Relaxed surfaces of Ru6AlOsZr6 (R-3)

Miller indices refer to the conventional cell with roughly a = 12.1 Å, c = 5.6 Å. A slab's termination, or an adsorbate's site, needn't be the most stable one. Unless it was free, the lattice is the bulk crystal's, which may come from another functional.

A (4-3-11) slab (8 Al, 8 Os, 48 Ru and 48 Zr atoms), relaxed in r2SCAN:
112
Lattice="11.6301 0 0 1.7666 15.7188 0 0 0 25.3029" pbc="T T F"
Al 0.047 0.004 7.817
Zr 2.902 3.554 8.033
Ru 7.382 5.785 8.075
Zr 3.771 11.483 8.07
Ru 8.208 13.625 8.058
Ru 9.473 1.394 8.304
Zr 5.409 7.59 8.36
Ru 10.01 9.465 8.361
Zr 6.263 15.44 8.351
Zr 6.989 3.113 8.648
Ru 0.646 5.068 8.585
Ru 1.504 13.068 8.618
Zr 7.868 10.979 8.666
Os 2.245 1.121 8.893
Zr 9.777 6.856 8.94
Zr 10.714 14.658 8.879
Os 3.24 9.067 8.967
Zr 11.588 2.64 9.166
Ru 4.862 4.781 9.226
Zr 12.477 10.467 9.201
Ru 5.761 12.644 9.28
Zr 2.624 6.418 9.514
Ru 6.666 0.586 9.577
Ru 7.541 8.451 9.632
Zr 3.563 14.236 9.613
Ru 9.316 4.215 9.883
Ru 10.24 12.089 9.92
Al 4.469 2.158 10.172
Ru 12.025 7.92 10.217
Al 5.36 10.023 10.205
Ru 11.16 0.027 10.339
Zr 7.165 5.792 10.522
Zr 8.071 13.649 10.523
Ru 2.278 3.715 10.608
Ru 3.153 11.583 10.655
Zr 8.949 1.655 10.816
Zr 9.807 9.552 10.859
Ru 4.921 7.439 10.997
Ru 5.803 15.306 10.991
Zr 11.574 5.255 11.094
Zr 12.461 13.117 11.157
Os 6.682 3.197 11.331
Os 7.559 11.059 11.386
Zr 1.814 1.158 11.52
Zr 2.711 9.019 11.514
Ru 9.388 6.867 11.684
Ru 10.277 14.724 11.728
Zr 4.432 4.771 11.853
Zr 5.333 12.618 11.912
Ru 11.172 2.709 12.044
Ru 12.067 10.566 12.039
Zr 6.223 0.636 12.268
Zr 7.086 8.5 12.323
Ru 2.221 6.376 12.399
Ru 3.105 14.227 12.471
Al 8.936 4.269 12.631
Al 9.809 12.156 12.672
Ru 4.01 2.198 12.832
Ru 4.895 10.049 12.904
Zr 10.756 0.07 13.035
Zr 11.659 7.925 12.98
Ru 6.679 5.859 13.264
Ru 7.573 13.716 13.259
Zr 1.782 3.807 13.391
Zr 2.683 11.654 13.45
Ru 8.469 1.701 13.574
Ru 9.358 9.557 13.619
Zr 4.404 7.406 13.789
Zr 5.301 15.267 13.783
Os 11.187 5.366 13.917
Os 12.064 13.227 13.972
Zr 6.285 3.308 14.146
Zr 7.172 11.17 14.209
Ru 1.312 1.118 14.312
Ru 2.195 8.986 14.306
Zr 8.939 6.872 14.444
Zr 9.796 14.77 14.487
Ru 3.962 4.841 14.648
Ru 4.838 12.71 14.695
Zr 10.674 2.776 14.78
Zr 11.58 10.633 14.781
Ru 5.819 0.679 14.964
Al 1.756 6.402 15.097
Ru 6.72 8.505 15.086
Al 2.646 14.267 15.131
Ru 8.505 4.336 15.383
Ru 9.43 12.21 15.42
Ru 10.313 0.12 15.726
Zr 3.552 2.189 15.69
Ru 11.204 7.973 15.671
Zr 4.491 10.007 15.789
Ru 1.354 3.781 16.023
Zr 6.269 5.958 16.102
Ru 2.253 11.644 16.077
Zr 7.157 13.785 16.137
Os 3.876 7.358 16.336
Zr 8.031 1.766 16.424
Zr 8.968 9.568 16.363
Os 4.87 15.304 16.41
Zr 10.877 5.446 16.637
Ru 5.611 3.357 16.685
Ru 6.469 11.357 16.718
Zr 11.757 13.311 16.655
Ru 8.736 6.96 16.942
Zr 1.707 8.835 16.943
Zr 0.852 0.985 16.952
Ru 9.272 15.031 16.999
Ru 10.538 2.8 17.245
Zr 3.344 4.942 17.233
Ru 11.364 10.64 17.228
Zr 4.213 12.871 17.27
Al 5.301 0.702 17.486
